Relaxed structures: Fd-3m La2Hf2O7(110) on F-43m GaP(110)

1 cell of La2Hf2O7(110) on 4 of GaP(110), with [1-10] along [1-10]; the film is strained by +1.2% and +1.2% in the plane and −0.8% along its normal. The learned potential PET-MAD placed the film on the substrate, for up to three pairs of terminations. DFT then relaxed up to 6 Å on each side of the interface, with the rest of the substrate held and the rest of the film rigid, and the same atoms of each slab alone.

The interface (40 Ga, 20 Hf, 20 La, 70 O and 40 P atoms), relaxed in r2SCAN+rVV10:
190
Lattice="7.6854 0 0 0 10.8689 0 0 0 51.84" pbc="T T F"
P 3.837 1.202 6.637
P 7.679 1.202 6.637
P 3.837 6.637 6.637
P 7.679 6.637 6.637
Ga 1.916 2.338 7.237
Ga 5.758 2.338 7.237
Ga 1.916 7.773 7.237
Ga 5.758 7.773 7.237
Ga -0.001 0.001 8.686
Ga 3.842 0.001 8.686
Ga -0.001 5.435 8.686
Ga 3.842 5.435 8.686
P 1.919 4.078 8.772
P 5.762 4.078 8.772
P 1.919 9.512 8.772
P 5.762 9.512 8.772
P -0.001 1.336 10.664
P 3.842 1.336 10.664
Ga 1.922 2.704 10.701
Ga 5.765 2.704 10.701
P -0.001 6.77 10.664
P 3.842 6.77 10.664
Ga 1.922 8.138 10.701
Ga 5.765 8.138 10.701
Ga 0 0 12.6
Ga 3.843 0 12.6
P 1.921 4.076 12.6
P 5.764 4.076 12.6
Ga 0 5.434 12.6
Ga 3.843 5.434 12.6
P 1.921 9.51 12.6
P 5.764 9.51 12.6
P 0 1.359 14.521
P 3.843 1.359 14.521
Ga 1.921 2.717 14.521
Ga 5.764 2.717 14.521
P 0 6.793 14.521
P 3.843 6.793 14.521
Ga 1.921 8.152 14.521
Ga 5.764 8.152 14.521
Ga 0 0 16.442
Ga 3.843 0 16.442
P 1.921 4.076 16.442
P 5.764 4.076 16.442
Ga 0 5.434 16.442
Ga 3.843 5.434 16.442
P 1.921 9.51 16.442
P 5.764 9.51 16.442
P 0 1.359 18.364
P 3.843 1.359 18.364
Ga 1.921 2.717 18.364
Ga 5.764 2.717 18.364
P 0 6.793 18.364
P 3.843 6.793 18.364
Ga 1.921 8.152 18.364
Ga 5.764 8.152 18.364
Ga 3.855 0 20.301
Ga 7.673 -0.001 20.3
P 5.764 4.039 20.294
P 1.921 4.067 20.279
Ga 3.856 5.418 20.251
Ga 7.672 5.418 20.251
P 1.921 9.527 20.279
P 5.763 9.493 20.323
P 0 6.874 22.117
P 3.841 6.874 22.117
Ga 1.921 2.64 22.155
Ga 5.764 2.636 22.204
Ga 1.921 8.219 22.238
P 0.006 1.284 22.29
P 3.836 1.284 22.291
Ga 5.763 8.247 22.369
Ga 0.063 5.162 23.6
Ga 3.777 5.162 23.6
P 5.763 4.14 24.09
P 1.92 3.939 24.159
Ga 0.07 10.604 24.159
Ga 3.77 10.602 24.162
P 1.919 9.196 24.316
P 5.764 9.37 24.423
O 0.244 0.736 25.782
O 3.591 0.736 25.783
Hf 1.917 1.943 26.301
La 5.759 2.156 26.276
O 0.361 3.213 26.75
O 3.472 3.213 26.75
O 5.76 0.63 28.05
La 3.872 9.97 27.969
La 7.641 9.966 27.958
O 1.916 1.064 28.075
O 5.759 3.87 28.072
O 5.757 8.483 28.124
O 1.916 5.299 28.234
O 1.915 8.851 28.182
Hf 0.066 4.432 28.311
Hf 3.766 4.433 28.311
O 4.215 5.986 29.565
O 7.301 5.986 29.564
O 0.309 3.168 29.764
O 3.523 3.167 29.764
La 1.916 7.291 29.817
Hf 5.758 7.395 29.863
Hf 1.916 1.741 30.05
La 5.76 1.716 30.071
O 0.342 0.468 30.301
O 3.49 0.467 30.298
O 4.161 8.629 30.343
O 7.354 8.629 30.345
O 1.915 5.939 31.842
O 5.758 6.442 31.845
O 5.758 -0.001 31.861
O 1.917 2.692 31.867
O 5.758 3.241 31.878
La 3.862 4.634 31.915
La 7.649 4.639 31.914
O 1.915 9.183 31.92
Hf 0.006 9.967 31.87
Hf 3.825 9.967 31.871
O 0.344 0.5 33.412
O 3.486 0.501 33.408
O 4.188 8.644 33.41
O 7.328 8.644 33.411
Hf 1.915 1.854 33.75
La 5.758 1.855 33.75
La 1.915 7.289 33.751
Hf 5.759 7.29 33.751
O 0.345 3.211 34.088
O 3.485 3.21 34.091
O 4.191 5.933 34.092
O 7.326 5.934 34.093
O 5.759 0.484 35.634
O 1.916 0.978 35.635
O 5.758 3.708 35.638
Hf 3.837 4.573 35.635
Hf 7.68 4.57 35.634
O 1.916 5.436 35.631
O 5.757 8.168 35.633
O 1.915 8.662 35.634
La 3.837 10.008 35.634
La 7.679 10.006 35.635
O 0.346 3.21 37.178
O 3.485 3.21 37.178
O 4.187 5.934 37.179
O 7.328 5.936 37.176
Hf 1.916 1.856 37.519
La 5.758 1.855 37.519
La 1.915 7.29 37.517
Hf 5.757 7.289 37.517
O 0.348 0.498 37.859
O 3.483 0.5 37.86
O 4.187 8.646 37.855
O 7.328 8.644 37.858
O 5.758 0.002 39.398
O 1.914 2.734 39.401
O 5.758 3.227 39.401
La 3.837 4.572 39.402
La 7.679 4.574 39.401
O 1.917 5.919 39.402
O 5.759 6.412 39.402
O 1.916 9.142 39.406
Hf 3.837 10.005 39.401
Hf 7.679 10.007 39.402
O 0.324 0.517 40.923
O 3.506 0.518 40.92
O 4.184 8.639 40.913
O 7.33 8.639 40.914
La 5.755 1.723 41.189
Hf 1.914 1.772 41.193
Hf 5.757 7.376 41.422
La 1.915 7.287 41.46
O 0.318 3.167 41.56
O 3.514 3.166 41.562
O 4.221 5.962 41.782
O 7.294 5.963 41.783
O 1.92 1.005 43.082
Hf 0.083 4.397 43.064
Hf 3.748 4.398 43.064
O 1.916 5.287 43.086
O 1.914 8.812 43.117
O 5.757 0.713 43.206
O 5.756 8.496 43.167
O 5.759 3.832 43.326
La 3.858 10.004 43.252
La 7.654 9.999 43.255
O 0.424 3.222 44.669
O 3.406 3.222 44.669
Hf 1.917 1.698 44.886
La 5.765 2.015 45.001
O 0.216 0.583 45.21
O 3.609 0.575 45.216

The strained slab of Fd-3m La2Hf2O7(110) alone (20 Hf, 20 La and 70 O atoms), relaxed in r2SCAN+rVV10:
110
Lattice="7.6854 0 0 0 10.8689 0 0 0 33.6" pbc="T T F"
O 0.202 0.61 7.223
O 3.596 0.582 7.221
La 5.802 2.019 7.43
Hf 1.919 1.71 7.55
O 0.409 3.229 7.755
O 3.393 3.231 7.753
O 5.757 3.841 9.087
O 5.763 0.711 9.24
O 5.759 8.516 9.246
La 3.847 10.048 9.18
La 7.665 10.037 9.203
O 1.914 5.266 9.349
O 1.916 8.815 9.268
O 1.911 1.034 9.355
Hf 0.075 4.383 9.377
Hf 3.754 4.378 9.371
O 4.226 5.962 10.617
O 7.286 5.962 10.623
O 0.299 3.153 10.876
O 3.53 3.151 10.873
La 1.922 7.249 10.894
Hf 5.755 7.387 10.956
La 5.754 1.725 11.274
Hf 1.914 1.772 11.278
O 0.341 0.487 11.513
O 3.487 0.486 11.51
O 4.163 8.606 11.504
O 7.348 8.611 11.502
O 1.918 2.763 13.044
O 5.755 3.263 13.046
La 7.641 4.666 13.048
O 1.914 5.955 12.971
O 5.758 6.432 12.98
Hf 0.005 9.945 13.032
Hf 3.823 9.944 13.031
O 5.756 10.858 13.027
La 3.862 4.654 13.053
O 1.914 9.183 13.088
O 0.343 0.492 14.57
O 3.484 0.494 14.566
O 4.187 8.636 14.569
O 7.326 8.636 14.569
Hf 1.913 1.846 14.908
La 5.757 1.847 14.908
La 1.914 7.281 14.909
Hf 5.757 7.282 14.909
O 0.343 3.203 15.246
O 3.483 3.202 15.249
O 4.189 5.925 15.25
O 7.325 5.926 15.251
O 5.758 0.476 16.793
O 1.915 0.97 16.793
O 5.757 3.7 16.797
Hf 3.835 4.565 16.793
Hf 7.679 4.562 16.792
O 1.914 5.428 16.789
O 5.756 8.16 16.791
O 1.914 8.654 16.792
La 3.835 10 16.792
La 7.678 9.998 16.793
O 0.344 3.202 18.336
O 3.483 3.202 18.337
O 4.186 5.927 18.337
O 7.327 5.928 18.334
Hf 1.915 1.848 18.677
La 5.756 1.847 18.677
La 1.914 7.282 18.675
Hf 5.756 7.281 18.675
O 0.346 0.49 19.017
O 3.482 0.492 19.018
O 4.186 8.638 19.013
O 7.326 8.636 19.016
O 1.913 2.726 20.559
O 5.756 3.219 20.559
La 3.835 4.564 20.56
La 7.678 4.566 20.559
O 1.915 5.911 20.56
O 5.758 6.404 20.56
O 1.914 9.134 20.564
Hf 3.836 9.997 20.559
Hf 7.678 9.999 20.56
O 5.757 10.863 20.556
O 0.323 0.509 22.081
O 3.505 0.51 22.078
O 4.183 8.632 22.072
O 7.329 8.631 22.072
La 5.754 1.716 22.347
Hf 1.913 1.764 22.351
La 1.914 7.279 22.618
Hf 5.756 7.368 22.58
O 0.316 3.159 22.718
O 3.512 3.158 22.72
O 4.219 5.955 22.94
O 7.293 5.955 22.941
O 1.919 0.997 24.241
Hf 0.082 4.389 24.222
Hf 3.747 4.39 24.222
O 1.914 5.279 24.244
O 5.754 8.488 24.325
O 1.912 8.804 24.275
O 5.756 0.705 24.364
La 3.857 9.996 24.41
La 7.652 9.991 24.413
O 5.758 3.824 24.484
O 0.423 3.214 25.827
O 3.405 3.214 25.828
Hf 1.916 1.69 26.044
La 5.764 2.007 26.159
O 0.215 0.575 26.368
O 3.608 0.567 26.374
